Relaxed point defects in Nd2MgZnSb2O2 (P-4m2)

Each is one defect in a periodic cell, named by the atoms that it adds and removes. Nearby atoms may have rearranged, and its site needn't be the most stable one. Unless it was free, the lattice is the bulk crystal's, which may come from another functional.

Mg in place of one O atom (Mg9Nd16O15Sb16Zn8, charge +2), loosely relaxed in r2SCAN:
64
Lattice="-8.4398 -8.4398 0 8.4398 -8.4398 0 0 -8.4398 9.6248" pbc="T T T"
O -4.172 -12.677 0.01
O -4.18 -4.207 0.015
O -2.02 -14.84 0.114
O 6.423 -10.507 0.153
Mg 6.492 -8.465 0.633
Nd -4.165 -10.55 1.078
Nd 4.226 -10.598 1.112
Nd 0.044 -10.522 1.071
Nd 0.049 -6.364 1.071
Nd -4.171 -6.335 1.078
Nd 4.238 -6.292 1.103
Nd 0.105 -14.604 1.189
Nd 0.117 -2.288 1.203
Sb 2.058 -16.879 2.931
Sb -6.32 -12.708 3.007
Sb -2.047 -12.682 3
Sb 2.099 -12.599 3.01
Sb 6.39 -12.635 2.995
Sb -2.113 -8.438 3.003
Sb 2.164 -8.441 3.028
Sb -2.125 -16.872 3.276
Mg 2.068 -14.763 4.721
Zn -4.2 -12.705 4.703
Zn 4.231 -12.601 4.687
Mg -6.355 -10.549 4.732
Zn -4.274 -8.437 4.716
Zn 0.009 -8.434 4.745
Mg -2.076 -6.28 4.745
Mg -6.32 -14.787 4.841
Zn -8.408 -12.667 4.835
Mg -2.075 -10.588 4.751
Mg -2.077 -19.059 4.911
Zn -4.262 -16.877 4.948
Zn 0.064 -16.877 4.883
Mg -2.077 -14.693 4.921
Zn 0.021 -12.634 4.859
Mg 2.103 -10.526 4.855
Sb 4.185 -14.682 6.506
Sb -4.242 -10.622 6.522
Sb 0.069 -19.007 6.637
Sb -4.219 -14.723 6.649
Sb 0.07 -14.747 6.644
Sb 4.222 -10.592 6.644
Sb 0 -6.357 6.636
Sb -0.012 -10.5 6.658
Nd 6.101 -16.844 7.573
Nd 2.165 -21.097 8.512
Nd -6.244 -16.884 8.519
Nd -2.067 -16.878 8.509
Nd 2.181 -16.883 8.509
Nd 2.168 -12.667 8.514
Nd -2.058 -21.141 8.563
Nd -2.056 -12.615 8.577
O 4.518 -16.884 9.548
O 0.057 -21.063 9.603
O -6.299 -18.987 9.622
O -2.064 -18.995 9.612
O 2.187 -18.957 9.603
O -4.171 -16.881 9.618
O 0.061 -16.881 9.587
O -6.307 -14.78 9.621
O -2.064 -14.766 9.618
O 2.195 -14.808 9.605
O 0.066 -12.703 9.609

Mg in place of one O atom (Mg9Nd16O15Sb16Zn8, charge +4), loosely relaxed in r2SCAN:
64
Lattice="-8.4398 -8.4398 0 8.4398 -8.4398 0 0 -8.4398 9.6248" pbc="T T T"
O -4.269 -12.641 0.043
O 6.233 -10.613 0.023
O -2.15 -10.539 0.004
O 2.105 -10.546 0.007
O -0.034 -8.458 0.006
O 2.069 -6.334 0.025
O 6.238 -6.337 0.024
O -4.462 -4.636 0.007
O 4.172 -8.456 0.062
Nd -4.29 -10.497 1.043
Nd -0.031 -10.569 1.116
Nd 4.15 -10.54 1.132
Nd -0.049 -6.343 1.064
Nd 4.138 -6.317 1.143
Nd -0.047 -2.115 1.09
Nd -0.252 -14.782 1.162
Nd -3.976 -6.117 2.018
Sb 2.177 -16.766 2.937
Sb -2.119 -16.916 2.974
Sb 2.069 -12.688 3.012
Sb -6.463 -12.589 3
Sb -2.103 -12.627 2.976
Sb 2.01 -8.487 3.004
Sb -2.05 -8.422 3.117
Sb 6.482 -12.611 3.195
Zn -4.287 -12.585 4.633
Mg 2.118 -18.89 4.75
Zn 0.025 -16.819 4.707
Mg -2.083 -14.775 4.729
Zn 4.153 -8.484 4.682
Mg 1.913 -6.325 4.674
Zn -0.037 -12.708 4.812
Zn 4.225 -12.648 4.842
Mg -2.142 -10.583 4.827
Mg 2.066 -10.588 4.812
Mg -2.093 -18.892 4.899
Zn 4.245 -16.836 4.85
Mg 2.081 -14.761 4.903
Zn 0.02 -8.478 4.942
Mg 6.437 -14.772 5.013
Zn 0.089 -21.053 5.053
Sb -4.328 -14.731 6.303
Sb 0.04 -18.87 6.617
Sb -0.068 -14.796 6.614
Sb -4.244 -10.559 6.597
Sb -0.045 -10.631 6.619
Sb 4.198 -10.562 6.588
Sb 4.22 -14.756 6.651
Sb 0.084 -6.343 6.809
Nd -6.459 -17.176 8.303
Nd 2.015 -20.86 8.357
Nd -2.027 -17.001 8.48
Nd 2.096 -16.855 8.537
Nd 2.085 -12.711 8.526
Nd -2.069 -12.608 8.491
Nd -2.175 -21.107 8.551
Nd 6.252 -16.902 8.554
Mg -4.111 -14.876 8.857
O -4.386 -16.743 9.403
O -0.001 -25.293 9.612
O 0.022 -21.155 9.603
O -2.262 -14.79 9.615
O -0.065 -12.673 9.602
O 2.06 -10.593 9.602

Mg in place of one O atom (Mg9Nd16O15Sb16Zn8, charge +3, atomic moments summing to 0.4 μB), loosely relaxed in r2SCAN:
64
Lattice="-8.4398 -8.4398 0 8.4398 -8.4398 0 0 -8.4398 9.6248" pbc="T T T"
O -4.169 -12.681 0.016
O -4.18 -4.205 0.018
O 0.052 -4.227 0.002
O -2.004 -14.958 0.097
O 6.434 -10.399 0.138
Mg 6.325 -8.46 0.705
Nd 4.173 -10.62 1.13
Nd -4.153 -10.546 1.077
Nd 0.032 -10.529 1.064
Nd 0.036 -6.355 1.065
Nd -4.157 -6.338 1.076
Nd 4.185 -6.272 1.124
Nd 0.115 -14.619 1.196
Nd 0.124 -2.271 1.206
Sb 2.066 -16.881 2.971
Sb -6.333 -12.708 3.004
Sb -2.054 -12.682 2.985
Sb 2.082 -12.601 3.005
Sb 6.388 -12.633 2.979
Sb -2.09 -8.44 2.981
Sb 2.188 -8.44 3.015
Sb -2.035 -16.87 3.302
Mg 2.064 -14.748 4.731
Zn -4.203 -12.703 4.685
Zn 4.229 -12.604 4.658
Mg -6.358 -10.567 4.745
Mg -2.072 -10.583 4.734
Zn -4.238 -8.438 4.679
Zn 0.019 -8.435 4.732
Mg -2.072 -6.286 4.725
Mg -6.318 -14.795 4.832
Zn -8.408 -12.676 4.83
Mg 2.107 -10.519 4.843
Mg -2.056 -19.08 4.915
Zn -4.235 -16.878 4.914
Mg -2.057 -14.671 4.925
Zn 0.021 -12.629 4.852
Zn 0.107 -16.878 4.975
Sb 4.198 -14.68 6.492
Sb -4.228 -10.62 6.514
Sb -4.213 -14.722 6.636
Sb 4.228 -10.599 6.627
Sb -0.011 -10.484 6.645
Sb 0 -6.373 6.625
Sb 0.076 -19.041 6.666
Sb 0.076 -14.713 6.673
Nd 6.102 -16.838 7.591
Nd 2.156 -21.109 8.511
Nd -6.173 -16.883 8.472
Nd -2.05 -16.877 8.499
Nd 2.174 -16.883 8.528
Nd 2.162 -12.655 8.513
Nd -2.057 -21.145 8.559
Nd -2.056 -12.604 8.576
O 0.042 -21.099 9.623
O -6.303 -18.959 9.623
O -2.066 -19.004 9.597
O 2.171 -18.982 9.606
O -4.157 -16.881 9.6
O 0.054 -16.88 9.593
O 4.423 -16.884 9.593
O -6.311 -14.808 9.623
O -2.066 -14.756 9.602
O 2.179 -14.784 9.609

Mg in place of one Sb atom (Mg9Nd16O16Sb15Zn8, charge +1), relaxed in r2SCAN:
64
Lattice="-8.4398 -8.4398 0 8.4398 -8.4398 0 0 -8.4398 9.6248" pbc="T T T"
O -2.088 -10.566 0.016
O 2.094 -10.565 0.013
O -6.347 -10.541 0.013
O 4.224 -8.436 0.007
O 4.224 -4.229 0.007
O -2.089 -2.101 0.014
O -2.102 -6.332 0.13
O 2.11 -6.332 0.144
O -0.001 -8.459 0.195
O -0.001 -4.204 0.19
Nd 0.001 -14.774 1.012
Nd -4.225 -10.552 1.08
Nd 0.004 -10.599 1.148
Nd 4.216 -10.553 1.081
Nd -4.255 -6.332 1.098
Nd 4.251 -6.332 1.103
Nd 0.002 -2.066 1.148
Nd 0.005 -6.33 1.223
Sb -2.199 -16.93 2.878
Sb 2.208 -16.921 2.889
Sb -2.199 -12.611 2.886
Sb 2.205 -12.621 2.895
Sb 6.279 -12.654 3.103
Sb -6.283 -12.643 3.1
Sb 2.158 -8.455 3.104
Sb -2.161 -8.446 3.104
Zn 0 -16.779 4.388
Zn -0.001 -12.763 4.406
Mg -1.995 -14.774 4.531
Mg 2.005 -14.774 4.556
Zn 0.002 -8.443 4.747
Zn 0.003 -4.22 4.742
Mg -2.12 -18.934 4.84
Mg 2.115 -18.928 4.84
Mg -2.125 -10.607 4.838
Mg 2.12 -10.613 4.838
Zn -4.169 -16.9 4.862
Zn 4.177 -16.897 4.878
Mg -6.2 -14.771 4.888
Mg 6.208 -14.772 4.901
Zn -4.171 -12.646 4.865
Zn 4.178 -12.648 4.878
Sb 0 -18.499 6.543
Sb -0.003 -11.011 6.538
Sb -3.896 -14.774 6.58
Sb 3.919 -14.775 6.596
Sb 0.009 -6.328 6.582
Mg -0.004 -14.79 6.694
Sb -4.224 -10.554 6.653
Sb 4.218 -10.551 6.651
Nd -2.134 -21.076 8.535
Nd 2.134 -21.077 8.529
Nd -6.306 -16.909 8.527
Nd 6.307 -16.908 8.537
Nd -2.064 -16.867 8.671
Nd 2.07 -16.866 8.656
Nd -2.064 -12.678 8.667
Nd 2.071 -12.68 8.653
O 0 -21.093 9.568
O -4.232 -16.883 9.612
O -6.322 -14.772 9.552
O 6.331 -14.772 9.559
O -4.231 -12.662 9.613
O 0.001 -8.452 9.567

Mg in place of one Sb atom (Mg9Nd16O16Sb15Zn8, charge -1), loosely relaxed in r2SCAN:
64
Lattice="-8.4398 -8.4398 0 8.4398 -8.4398 0 0 -8.4398 9.6248" pbc="T T T"
O -2.104 -10.564 0.001
O 6.335 -10.541 0.003
O -0.01 -8.469 0.132
O -2.118 -6.332 0.073
O 2.121 -6.332 0.097
O -0.011 -4.195 0.127
Nd 0.002 -14.771 1.055
Nd -4.227 -10.559 1.089
Nd -0.002 -10.59 1.138
Nd 4.211 -10.547 1.09
Nd -4.243 -6.333 1.088
Nd -0.002 -6.332 1.137
Nd 4.239 -6.332 1.091
Nd -0.003 -2.074 1.138
Sb -2.137 -16.963 2.924
Sb 2.143 -16.968 2.919
Sb -2.134 -12.575 2.922
Sb 2.132 -12.579 2.923
Sb -6.287 -12.655 3.069
Sb 6.303 -12.675 3.059
Sb -2.136 -8.434 3.062
Sb 2.148 -8.446 3.07
Mg -1.853 -14.767 4.555
Mg 1.862 -14.775 4.557
Mg -2.078 -18.985 4.847
Zn -4.137 -16.899 4.793
Zn 4.154 -16.888 4.788
Zn 0.002 -16.774 4.8
Zn -0.002 -12.765 4.823
Zn 4.15 -12.657 4.785
Zn -4.134 -12.647 4.794
Zn 0.007 -8.402 4.771
Zn 0.007 -4.259 4.769
Mg 2.071 -18.969 4.859
Mg -6.193 -14.771 4.868
Mg 6.215 -14.772 4.879
Mg -2.075 -10.56 4.851
Mg 2.067 -10.574 4.861
Sb -3.881 -14.775 6.529
Sb 3.898 -14.774 6.524
Sb 4.22 -10.56 6.613
Sb -4.222 -10.542 6.613
Sb 0.012 -6.332 6.57
Sb -0.006 -19.006 6.66
Mg 0.019 -14.775 6.701
Sb -0.008 -10.522 6.669
Nd -2.109 -21.078 8.521
Nd 2.116 -21.074 8.522
Nd -6.323 -16.909 8.522
Nd 6.33 -16.905 8.523
Nd -2.067 -16.887 8.596
Nd 2.066 -16.877 8.59
Nd -2.069 -12.656 8.594
Nd 2.068 -12.666 8.587
O -0.001 -21.107 9.61
O 2.099 -18.998 9.623
O -4.218 -16.878 9.603
O 4.211 -16.87 9.601
O -6.324 -14.771 9.567
O 6.337 -14.771 9.576
O -4.219 -12.666 9.605
O 4.211 -12.676 9.6
O 2.1 -10.547 9.623
O 0 -8.435 9.612

Mg in place of one Sb atom (Mg9Nd16O16Sb15Zn8, charge -3), loosely relaxed in r2SCAN:
64
Lattice="-8.4398 -8.4398 0 8.4398 -8.4398 0 0 -8.4398 9.6248" pbc="T T T"
O -0.002 -16.862 0.016
O -0.002 -12.683 0.014
O 0.003 -8.476 0.043
O -2.133 -6.332 0.035
O 0.003 -4.19 0.04
O 2.151 -6.332 0.051
Nd 4.217 -10.557 1.048
Nd -4.222 -10.548 1.048
Nd 0.005 -6.332 1.031
Nd 0.001 -14.772 1.136
Nd 0.002 -10.573 1.097
Nd -4.242 -6.331 1.082
Nd 4.239 -6.331 1.095
Nd 0.002 -2.092 1.097
Sb 2.188 -16.905 2.938
Sb 2.186 -12.637 2.94
Sb -2.161 -16.893 2.959
Sb -2.157 -12.652 2.957
Sb 6.344 -12.656 3.031
Sb -6.338 -12.643 3.031
Sb 2.103 -8.458 3.028
Sb -2.096 -8.446 3.031
Mg -2.067 -18.94 4.815
Mg 2.062 -18.926 4.815
Mg 1.966 -14.769 4.832
Mg 6.316 -14.772 4.818
Zn -4.209 -12.677 4.778
Zn 4.215 -12.671 4.787
Mg -2.066 -10.603 4.814
Mg 2.062 -10.615 4.817
Zn -4.225 -8.43 4.787
Zn 0.004 -8.437 4.806
Zn 4.229 -8.427 4.78
Mg 2.106 -6.332 4.799
Zn 0.004 -4.226 4.808
Mg -1.979 -14.769 4.885
Zn -0.005 -16.659 4.992
Zn -0.004 -12.88 5.01
Sb -4.241 -14.772 6.591
Sb 4.203 -14.772 6.593
Sb -4.222 -10.553 6.581
Sb 4.219 -10.552 6.583
Sb -0.006 -6.333 6.593
Sb 0.001 -19.051 6.666
Sb 0.001 -10.486 6.668
Mg 0.015 -14.775 6.797
Nd -2.1 -21.107 8.517
Nd 2.103 -21.105 8.509
Nd -6.336 -16.879 8.51
Nd -2.085 -16.86 8.507
Nd 2.101 -16.858 8.502
Nd 6.34 -16.877 8.518
Nd -2.085 -12.685 8.504
Nd 2.101 -12.688 8.499
O -2.091 -23.212 9.614
O -2.093 -18.998 9.597
O 2.102 -18.999 9.595
O -4.222 -16.865 9.572
O 4.218 -16.875 9.59
O -6.345 -14.771 9.61
O -4.222 -12.678 9.571
O 4.218 -12.669 9.588
O -2.093 -10.547 9.598
O 2.103 -10.546 9.595

Mg in place of one Sb atom (Mg9Nd16O16Sb15Zn8, charge +2, atomic moments summing to 0.3 μB), relaxed in r2SCAN:
64
Lattice="-8.4398 -8.4398 0 8.4398 -8.4398 0 0 -8.4398 9.6248" pbc="T T T"
O -4.213 -12.662 0.023
O 4.211 -12.652 0.022
O -2.102 -10.568 0.031
O 2.108 -10.564 0.035
O -6.331 -10.54 0.032
O 6.337 -10.536 0.031
O -4.229 -8.453 0.021
O 4.227 -8.442 0.026
O -2.09 -6.332 0.048
O -0.002 -8.441 0.096
O 2.095 -6.332 0.062
O -0.002 -4.224 0.094
Nd 0.003 -14.771 1.014
Nd -4.221 -10.556 1.117
Nd -0.002 -10.576 1.131
Nd 4.219 -10.549 1.118
Nd -4.233 -6.332 1.094
Nd 4.235 -6.331 1.096
Nd -0.001 -2.089 1.127
Nd -0.001 -6.332 1.183
Sb -2.155 -16.941 2.917
Sb 2.158 -16.921 2.917
Sb -2.159 -12.605 2.921
Sb 2.158 -12.623 2.924
Sb -6.282 -12.655 3.086
Sb 6.285 -12.66 3.086
Sb -2.151 -8.435 3.085
Sb 2.156 -8.445 3.086
Zn -0.001 -16.86 4.497
Mg -2.05 -14.773 4.527
Zn -0.003 -12.686 4.503
Mg 2.051 -14.773 4.557
Zn 0.004 -8.431 4.743
Zn 0.004 -4.23 4.735
Mg -2.129 -18.965 4.85
Mg 2.124 -18.956 4.841
Mg -2.13 -10.575 4.848
Mg 2.126 -10.585 4.838
Zn -4.172 -16.905 4.851
Zn 4.178 -16.895 4.852
Mg -6.204 -14.77 4.885
Mg 6.218 -14.77 4.892
Zn -4.172 -12.638 4.86
Zn 4.178 -12.649 4.859
Sb 0 -18.672 6.583
Sb -3.907 -14.775 6.597
Mg -0.015 -14.782 6.577
Sb 3.93 -14.774 6.602
Sb 0.004 -10.863 6.577
Sb 4.214 -10.553 6.649
Sb 0.012 -6.327 6.587
Sb -4.227 -10.547 6.651
Nd -2.127 -21.08 8.544
Nd 2.133 -21.076 8.542
Nd -6.308 -16.908 8.54
Nd 6.312 -16.905 8.544
Nd -2.113 -16.909 8.643
Nd 2.113 -16.908 8.636
Nd -2.114 -12.635 8.642
Nd 2.114 -12.637 8.634
O 0.003 -21.087 9.58
O -6.311 -14.772 9.565
O 6.326 -14.772 9.575
O 0.003 -8.456 9.579

Mg in place of one Sb atom (Mg9Nd16O16Sb15Zn8, charge -2, atomic moments summing to 0.3 μB), relaxed in r2SCAN:
64
Lattice="-8.4398 -8.4398 0 8.4398 -8.4398 0 0 -8.4398 9.6248" pbc="T T T"
O -0.002 -16.864 0.004
O -0.002 -12.679 0.003
O -0.006 -8.475 0.094
O -2.125 -6.333 0.055
O 2.135 -6.333 0.079
O -0.005 -4.19 0.091
Nd 0 -14.771 1.106
Nd -4.227 -10.554 1.066
Nd -0.001 -10.587 1.121
Nd 4.212 -10.55 1.066
Nd -4.243 -6.332 1.086
Nd 0 -6.332 1.083
Nd 4.239 -6.332 1.093
Nd 0 -2.078 1.118
Sb -2.149 -16.938 2.943
Sb 2.167 -16.938 2.934
Sb -2.151 -12.61 2.943
Sb 2.164 -12.608 2.936
Sb 6.323 -12.658 3.045
Sb -6.316 -12.648 3.048
Sb -2.117 -8.444 3.047
Sb 2.124 -8.454 3.052
Mg -1.938 -14.771 4.721
Mg 1.943 -14.771 4.701
Mg -2.069 -18.962 4.834
Mg 2.066 -18.95 4.842
Zn -4.177 -16.879 4.791
Zn 4.189 -16.878 4.794
Mg -6.271 -14.77 4.837
Zn -4.178 -12.662 4.79
Zn 4.188 -12.664 4.792
Mg -2.068 -10.583 4.835
Mg 2.063 -10.594 4.844
Zn 0.004 -8.419 4.791
Zn 0.005 -4.242 4.786
Zn 0.002 -16.709 4.859
Mg 6.271 -14.771 4.853
Zn 0.001 -12.831 4.874
Sb -4.102 -14.77 6.565
Sb 4.092 -14.773 6.568
Sb 4.221 -10.555 6.596
Sb -4.219 -10.546 6.598
Sb 0.003 -6.331 6.582
Sb -0.004 -19.027 6.663
Mg 0.022 -14.774 6.738
Sb -0.004 -10.508 6.669
Nd -2.106 -21.096 8.519
Nd 2.111 -21.094 8.516
Nd -6.328 -16.889 8.517
Nd -2.071 -16.873 8.547
Nd 2.077 -16.867 8.544
Nd 6.334 -16.888 8.52
Nd -2.072 -12.672 8.546
Nd 2.079 -12.678 8.544
O -2.099 -18.998 9.609
O 2.099 -18.998 9.605
O -4.216 -16.871 9.585
O 4.209 -16.87 9.589
O -6.336 -14.772 9.596
O 6.344 -14.772 9.599
O -4.216 -12.673 9.586
O 4.21 -12.674 9.591
O -2.099 -10.547 9.609
O 2.1 -10.546 9.604

Mg in place of one Nd atom (Mg9Nd15O16Sb16Zn8, charge -1), relaxed in r2SCAN:
64
Lattice="-8.4398 -8.4398 0 8.4398 -8.4398 0 0 -8.4398 9.6248" pbc="T T T"
O -4.215 -12.662 0.017
O 4.217 -12.662 0.019
O -2.1 -10.556 0.017
O 2.11 -10.552 0.02
O -6.329 -10.55 0.021
O 6.34 -10.547 0.02
O -4.223 -8.442 0.015
O 0.002 -8.45 0.039
O 4.225 -8.441 0.014
O -2.112 -6.332 0.034
O 2.122 -6.331 0.036
O 0.001 -4.212 0.038
Mg 0.003 -14.771 0.34
Nd -4.22 -10.553 1.11
Nd 0 -10.612 1.094
Nd 4.218 -10.549 1.109
Nd -4.291 -6.333 1.089
Nd -0.002 -6.331 1.118
Nd 4.288 -6.333 1.092
Nd 0 -2.051 1.095
Sb -2.134 -16.886 3.033
Sb 2.141 -16.889 3.031
Sb -6.32 -12.657 3.042
Sb -2.133 -12.66 3.032
Sb 2.139 -12.658 3.028
Sb 6.329 -12.653 3.042
Sb -2.109 -8.446 3.044
Sb 2.122 -8.442 3.04
Zn 0.004 -21.086 4.807
Mg -2.133 -18.982 4.842
Mg 2.133 -18.983 4.84
Zn -4.199 -16.897 4.832
Zn 0.004 -16.879 4.757
Zn 4.209 -16.898 4.83
Mg -6.307 -14.771 4.823
Mg -2.105 -14.771 4.805
Mg 2.1 -14.771 4.798
Mg 6.309 -14.77 4.822
Zn 0.004 -12.66 4.755
Zn -4.2 -12.646 4.83
Zn 4.208 -12.644 4.826
Mg -2.134 -10.561 4.84
Mg 2.133 -10.559 4.837
Zn 0.006 -8.455 4.804
Sb 0.001 -18.974 6.614
Sb -4.21 -14.769 6.63
Sb 0.001 -14.767 6.61
Sb 4.209 -14.769 6.623
Sb 0.001 -10.566 6.612
Sb 0.002 -6.333 6.588
Sb -4.221 -10.55 6.666
Sb 4.219 -10.55 6.667
Nd -2.106 -21.1 8.531
Nd 2.115 -21.098 8.532
Nd -6.327 -16.885 8.531
Nd 6.335 -16.883 8.53
Nd -2.101 -16.877 8.561
Nd 2.109 -16.877 8.558
Nd -2.102 -12.665 8.562
Nd 2.109 -12.665 8.559
O 0.002 -25.277 9.596
O -2.062 -23.212 9.59
O 2.068 -23.212 9.588
O 0.002 -21.146 9.597

Zn in place of one O atom (Mg8Nd16O15Sb16Zn9, charge +2), loosely relaxed in r2SCAN:
64
Lattice="-8.4398 -8.4398 0 8.4398 -8.4398 0 0 -8.4398 9.6248" pbc="T T T"
O -2.072 -14.77 0.007
O -4.197 -12.69 0.027
O 0.036 -12.585 0.007
O -2.113 -10.557 0.038
O 6.327 -10.544 0.038
O -0.034 -8.414 0.034
O 4.244 -8.41 0.026
O -2.143 -6.33 0.014
O -0.034 -4.246 0.035
O 0.036 -0.074 0.008
O 2.104 -10.346 0.145
O 2.102 -6.33 0.082
O 2.103 -2.313 0.144
Nd -0.013 -14.769 1.024
Nd -4.201 -6.33 0.994
Nd -0.051 -6.33 1.143
Nd 4.259 -6.33 1.133
Nd -4.179 -10.615 1.183
Nd -0.047 -10.501 1.183
Nd 4.261 -10.484 1.183
Nd -0.047 -2.159 1.184
Sb 2.101 -16.842 2.936
Sb 2.104 -12.698 2.937
Sb -2.144 -16.841 3.048
Sb -2.145 -12.698 3.045
Sb 6.301 -12.649 3.014
Sb -2.136 -8.449 3.014
Sb -6.325 -12.681 3.082
Sb 2.114 -8.418 3.08
Mg 6.242 -14.77 4.744
Zn -0.009 -21.058 4.778
Mg 2.095 -18.932 4.77
Zn 4.178 -16.854 4.765
Zn 0.005 -16.836 4.755
Mg -2.136 -14.769 4.844
Mg 2.093 -14.771 4.799
Zn 0.005 -12.705 4.75
Zn 4.178 -12.687 4.769
Mg -2.129 -10.56 4.799
Mg 2.096 -10.608 4.769
Mg 6.311 -10.541 4.8
Zn -0.008 -8.481 4.781
Mg -6.358 -14.77 4.889
Zn -4.26 -12.646 4.861
Zn 4.179 -8.453 4.861
Sb -0.023 -18.931 6.578
Sb -0.023 -14.77 6.605
Sb 4.206 -14.77 6.598
Sb -0.022 -10.613 6.575
Sb 4.22 -10.626 6.588
Sb -4.223 -10.474 6.589
Sb -0.132 -6.327 6.594
Sb -4.218 -14.768 6.706
Zn -6.467 -14.769 8.097
Nd -2.097 -21.081 8.549
Nd 2.128 -20.555 8.477
Nd -6.314 -17.423 8.476
Nd 6.343 -16.899 8.548
Nd -2.119 -16.917 8.556
Nd 2.107 -16.77 8.568
Nd 2.106 -12.77 8.568
Nd -2.118 -12.623 8.556
O 4.162 -21.016 9.612
O -4.279 -16.963 9.611

Zn in place of one O atom (Mg8Nd16O15Sb16Zn9, charge -2), loosely relaxed in r2SCAN:
64
Lattice="-8.4398 -8.4398 0 8.4398 -8.4398 0 0 -8.4398 9.6248" pbc="T T T"
O 4.181 -12.651 0.017
O 2.063 -10.557 0.009
O 6.162 -10.559 0.01
O -2.095 -6.309 0.03
O 2.082 -6.316 0.036
O 6.255 -6.332 0.022
O -0.018 -4.223 0.032
O -0.024 -8.432 0.057
O -4.054 -8.43 0.192
O 4.032 -8.423 0.156
Nd 0.01 -14.777 1.02
Nd -4.186 -10.605 1.135
Nd -0.019 -10.58 1.12
Nd -0.014 -2.187 1.133
Nd 4.15 -10.585 1.166
Nd -4.188 -6.274 1.18
Nd -0.016 -6.301 1.168
Nd 4.19 -6.29 1.163
Sb -2.025 -16.854 2.905
Sb 2.067 -16.855 2.943
Sb -6.222 -12.627 2.921
Sb 6.27 -12.605 2.905
Sb -2.004 -12.64 3.034
Sb 2.038 -12.633 3.039
Sb -2.028 -8.411 3.111
Sb 2.039 -8.4 3.139
Zn 0.007 -4.294 4.62
Zn -4.178 -12.662 4.711
Zn 4.233 -12.657 4.689
Mg -6.365 -10.542 4.721
Mg 6.378 -10.524 4.717
Zn -4.209 -8.408 4.731
Zn 4.256 -8.397 4.723
Zn 0.008 -16.889 4.797
Mg -2.075 -14.805 4.774
Mg 2.062 -14.785 4.798
Mg -6.495 -14.657 4.909
Zn 0.013 -12.669 4.933
Mg -2.051 -10.547 4.92
Mg 2.043 -10.542 4.925
Mg -1.92 -6.221 4.884
Zn -0.006 -8.444 4.982
Sb 4.197 -14.718 6.543
Sb 4.297 -10.546 6.539
Sb 0.008 -19.048 6.555
Sb -0.015 -14.807 6.649
Sb -4.185 -14.723 6.558
Sb -4.305 -10.557 6.561
Sb -0.002 -10.536 6.866
Sb 0.003 -6.533 6.946
Nd 5.82 -16.924 8.372
Nd -5.817 -16.837 8.398
Nd -2.103 -21.139 8.515
Nd 2.119 -21.116 8.523
Nd -2.064 -16.873 8.569
Nd 2.036 -16.868 8.578
Nd -2.146 -12.642 8.566
Nd 2.13 -12.649 8.561
Zn 0.002 -8.553 8.793
O 0 -21.108 9.616
O -6.195 -19.005 9.598
O -2.08 -19.019 9.622
O -6.185 -14.753 9.614
O 4.244 -12.675 9.614

Zn in place of one Sb atom (Mg8Nd16O16Sb15Zn9, charge +1), relaxed in r2SCAN:
64
Lattice="-8.4398 -8.4398 0 8.4398 -8.4398 0 0 -8.4398 9.6248" pbc="T T T"
O -2.094 -10.561 0.012
O 2.099 -10.561 0.012
O -6.341 -10.544 0.011
O 4.219 -8.439 0.005
O 4.22 -4.226 0.005
O -2.095 -2.104 0.011
O -0.005 -8.456 0.136
O -2.1 -6.334 0.076
O 2.109 -6.333 0.108
O -0.004 -4.209 0.136
Nd 0 -14.772 1.016
Nd -4.224 -10.553 1.084
Nd 0 -10.592 1.135
Nd 4.217 -10.552 1.084
Nd -4.243 -6.332 1.088
Nd 4.244 -6.332 1.102
Nd 0 -2.073 1.134
Nd 0 -6.333 1.184
Sb -2.163 -16.895 2.931
Sb 2.17 -16.902 2.923
Sb -2.168 -12.648 2.933
Sb 2.17 -12.641 2.927
Sb -6.282 -12.652 3.078
Sb 6.275 -12.662 3.079
Sb -2.163 -8.437 3.078
Sb 2.156 -8.447 3.077
Zn 0.002 -16.864 4.507
Zn 0.001 -12.676 4.506
Mg -1.841 -14.772 4.701
Mg 1.871 -14.772 4.659
Zn 0 -8.436 4.725
Zn 0.001 -4.224 4.721
Mg -2.138 -18.953 4.823
Mg 2.133 -18.952 4.824
Zn -4.162 -16.883 4.845
Mg -2.14 -10.588 4.821
Mg 2.134 -10.59 4.822
Zn 4.164 -16.883 4.852
Mg -6.211 -14.771 4.872
Mg 6.206 -14.77 4.886
Zn -4.163 -12.661 4.852
Zn 4.164 -12.66 4.856
Sb -0.002 -18.699 6.559
Sb -3.934 -14.775 6.581
Sb 3.923 -14.772 6.583
Sb -0.001 -10.839 6.554
Sb 4.216 -10.554 6.642
Sb -4.222 -10.549 6.644
Sb 0 -6.329 6.569
Zn 0.073 -14.775 6.786
Nd -2.132 -21.077 8.533
Nd 2.133 -21.076 8.527
Nd -6.306 -16.908 8.524
Nd 6.307 -16.907 8.532
Nd -2.071 -16.874 8.62
Nd 2.073 -16.867 8.623
Nd -2.072 -12.671 8.622
Nd 2.076 -12.678 8.624
O -0.001 -21.093 9.575
O -4.222 -16.887 9.614
O -6.32 -14.773 9.56
O 6.327 -14.772 9.564
O -4.222 -12.658 9.615
O 0 -8.451 9.572
